Relaxed surfaces of AuAg2Ge2Si3P6 (Cm)

Miller indices refer to the conventional cell with roughly a = 10.3 Å, b = 14.4 Å, c = 8.8 Å, beta = 125.6°. A slab's termination, or an adsorbate's site, needn't be the most stable one. Unless it was free, the lattice is the bulk crystal's, which may come from another functional.

A (201) slab (16 Ag, 8 Au, 16 Ge, 48 P and 24 Si atoms), relaxed in r2SCAN with the first 56 atoms held:
112
Lattice="14.3573 0 0 7.1786 12.5054 0 0 0 24.8274" pbc="T T F"
P 14.357 4.236 10.182
P 10.719 10.57 10.153
P 17.996 10.57 10.153
P 5.321 1.223 10.283
P 9.036 1.223 10.283
P 3.619 4.221 10.279
P 10.738 4.221 10.279
P 5.461 7.416 10.306
P 8.896 7.416 10.306
P 12.65 7.476 10.257
P 16.064 7.476 10.257
P 14.357 10.451 10.302
Au 8.605 11.687 10.743
Au 20.11 11.687 10.743
Ag 14.357 1.709 10.755
Ge 3.007 1.893 10.751
Ge 11.35 1.893 10.751
Ge 7.179 9.127 10.772
Si 12.561 5.334 10.985
Si 16.153 5.334 10.985
Si 10.758 8.469 10.986
Si 17.957 8.469 10.986
Si 12.549 11.597 11.008
Si 16.165 11.597 11.008
Ag 7.179 2.641 11.315
Ag 5.73 5.114 11.383
Ag 8.628 5.114 11.383
Ge 14.357 8.456 11.721
P 3.638 2.267 13.106
P 10.719 2.267 13.106
P 7.179 8.438 13.134
P 12.5 5.425 13.236
P 16.214 5.425 13.236
P 10.797 8.423 13.232
P 17.917 8.423 13.232
P 8.886 11.678 13.21
P 19.829 11.678 13.21
P 14.357 2.148 13.255
P 12.64 11.618 13.259
P 16.075 11.618 13.259
Ge 7.179 0.824 13.724
Au 5.753 3.384 13.696
Au 8.605 3.384 13.696
Ag 7.179 5.912 13.708
Ge 4.171 6.095 13.704
Ge 10.186 6.095 13.704
Si 3.6 0.166 13.939
Si 10.758 0.166 13.939
Si 8.974 9.537 13.938
Si 19.74 9.537 13.938
Si 12.549 3.294 13.961
Si 16.165 3.294 13.961
Ag 14.357 6.843 14.268
Ag 12.908 9.316 14.336
Ag 15.806 9.316 14.336
Ge 14.357 0.153 14.674
P 3.541 0.327 6.937
P 7.179 0.28 6.899
P 10.816 0.327 6.937
P 5.528 9.412 6.944
P 8.829 9.412 6.944
P 12.584 3.189 7.098
P 16.13 3.189 7.098
P 10.778 6.339 7.088
P 17.937 6.339 7.088
P 5.426 3.279 7.238
P 8.931 3.279 7.238
P 7.179 6.31 7.271
Ge 14.357 4.57 7.816
Au 12.975 6.779 7.947
Au 15.74 6.779 7.947
Ag 14.357 10.655 7.944
Ge 10.341 10.815 7.853
Ge 18.374 10.815 7.853
Si 5.399 1.155 7.982
Si 8.959 1.155 7.982
Si 3.556 4.266 7.988
Si 10.802 4.266 7.988
Si 5.34 7.406 8.035
Si 9.017 7.406 8.035
Ag 7.179 10.821 8.346
Ag 1.498 1.023 8.371
Ag 12.859 1.023 8.371
Ge 7.179 4.27 8.552
P 7.179 0.182 16.072
P 10.763 6.391 16.083
P 17.951 6.391 16.083
P 5.41 3.291 16.164
P 8.947 3.291 16.164
P 12.651 3.481 16.231
P 16.064 3.481 16.231
P 9.199 9.543 16.216
P 19.516 9.543 16.216
P 10.887 12.504 16.202
P 17.828 12.504 16.202
P 7.179 6.404 16.288
Au 12.964 7.36 16.509
Au 15.75 7.36 16.509
Ag 1.521 1.056 16.647
Ag 12.836 1.056 16.647
Ag 14.357 10.138 16.565
Ag 7.179 10.915 16.645
Ge 11.5 10.194 16.656
Ge 17.215 10.194 16.656
Si 3.635 4.354 17.049
Si 10.722 4.354 17.049
Si 5.335 7.436 17.027
Si 9.022 7.436 17.027
Si 5.448 1.209 17.055
Si 8.91 1.209 17.055
Ge 14.357 4.979 17.191
Ge 7.179 4.275 17.624

A (20-3) slab (16 Ag, 8 Au, 16 Ge, 48 P and 24 Si atoms), relaxed in r2SCAN with the first 56 atoms held:
112
Lattice="14.3573 0 0 7.1786 12.5714 0 0 0 24.7447" pbc="T T F"
Ge 14.357 8.334 10.137
Ag 7.179 2.479 10.543
Au 5.753 4.971 10.66
Au 8.605 4.971 10.66
Si 12.549 5.189 10.835
Si 16.165 5.189 10.835
Si 10.778 8.311 10.829
Si 17.936 8.311 10.829
Si 12.561 11.45 10.837
Si 16.153 11.45 10.837
Ge 3.007 1.693 11.053
Ge 11.35 1.693 11.053
Ge 7.179 8.997 11.093
Ag 14.357 1.634 11.226
Ag 8.628 11.748 11.18
Ag 20.087 11.748 11.18
P 5.321 1.024 11.522
P 9.036 1.024 11.522
P 3.638 4.034 11.507
P 10.719 4.034 11.507
P 5.472 7.286 11.513
P 8.886 7.286 11.513
P 12.64 7.311 11.586
P 16.075 7.311 11.586
P 14.357 10.318 11.594
P 10.738 10.405 11.641
P 17.976 10.405 11.641
P 14.357 4.133 11.67
Ge 7.179 4.121 13.075
Ag 7.179 10.837 13.48
Au 1.426 0.758 13.597
Au 12.931 0.758 13.597
Si 5.371 0.975 13.773
Si 8.987 0.975 13.773
Si 3.6 4.097 13.767
Si 10.758 4.097 13.767
Si 5.383 7.237 13.774
Si 8.974 7.237 13.774
Ge 14.357 4.784 14.03
Ge 11.35 10.051 13.99
Ge 17.364 10.051 13.99
Ag 12.908 7.535 14.117
Ag 15.806 7.535 14.117
Ag 14.357 9.992 14.164
P 10.719 12.392 14.445
P 17.996 12.392 14.445
P 5.461 3.097 14.523
P 8.896 3.097 14.523
P 12.65 3.073 14.45
P 16.064 3.073 14.45
P 7.179 6.105 14.531
P 9.036 9.382 14.459
P 19.679 9.382 14.459
P 3.56 6.192 14.578
P 10.797 6.192 14.578
P 14.357 12.491 14.607
Ge 7.179 12.481 7.186
Si 5.449 9.38 7.738
Si 8.908 9.38 7.738
Si 10.72 12.523 7.71
Si 17.995 12.523 7.71
Si 1.817 3.015 7.82
Si 12.541 3.015 7.82
Ge 7.179 0.692 7.989
Ag 14.357 6.649 8.123
Au 12.755 9.267 8.248
Au 15.959 9.267 8.248
Ge 4.335 5.779 8.335
Ge 10.022 5.779 8.335
Ag 5.71 3.248 8.353
Ag 8.647 3.248 8.353
Ag 7.179 5.858 8.384
P 14.357 1.992 8.617
P 12.371 5.16 8.57
P 16.343 5.16 8.57
P 10.664 8.141 8.565
P 18.051 8.141 8.565
P 8.957 11.456 8.619
P 19.758 11.456 8.619
P 12.648 11.641 8.564
P 16.066 11.641 8.564
P 3.57 1.965 8.715
P 10.787 1.965 8.715
P 7.179 8.375 8.754
Ag 14.357 6.646 16.523
Au 12.844 9.102 16.553
Au 15.87 9.102 16.553
Si 1.877 3.099 16.749
Si 12.48 3.099 16.749
Si 5.369 9.246 16.743
Si 8.989 9.246 16.743
Si 10.819 12.548 16.715
Si 17.896 12.548 16.715
Ge 14.357 11.763 16.804
Ge 7.179 12.502 16.821
Ag 5.257 3.77 16.948
Ag 9.1 3.77 16.948
Ge 3.936 5.995 16.952
Ag 7.179 6.012 17.001
Ge 10.422 5.995 16.952
P 9.051 11.389 17.545
P 19.663 11.389 17.545
P 3.618 2.004 17.647
P 10.74 2.004 17.647
P 14.357 2.104 17.564
P 12.563 5.186 17.59
P 16.152 5.186 17.59
P 10.817 8.233 17.639
P 17.898 8.233 17.639
P 7.179 8.371 17.723
P 12.393 11.253 17.773
P 16.321 11.253 17.773
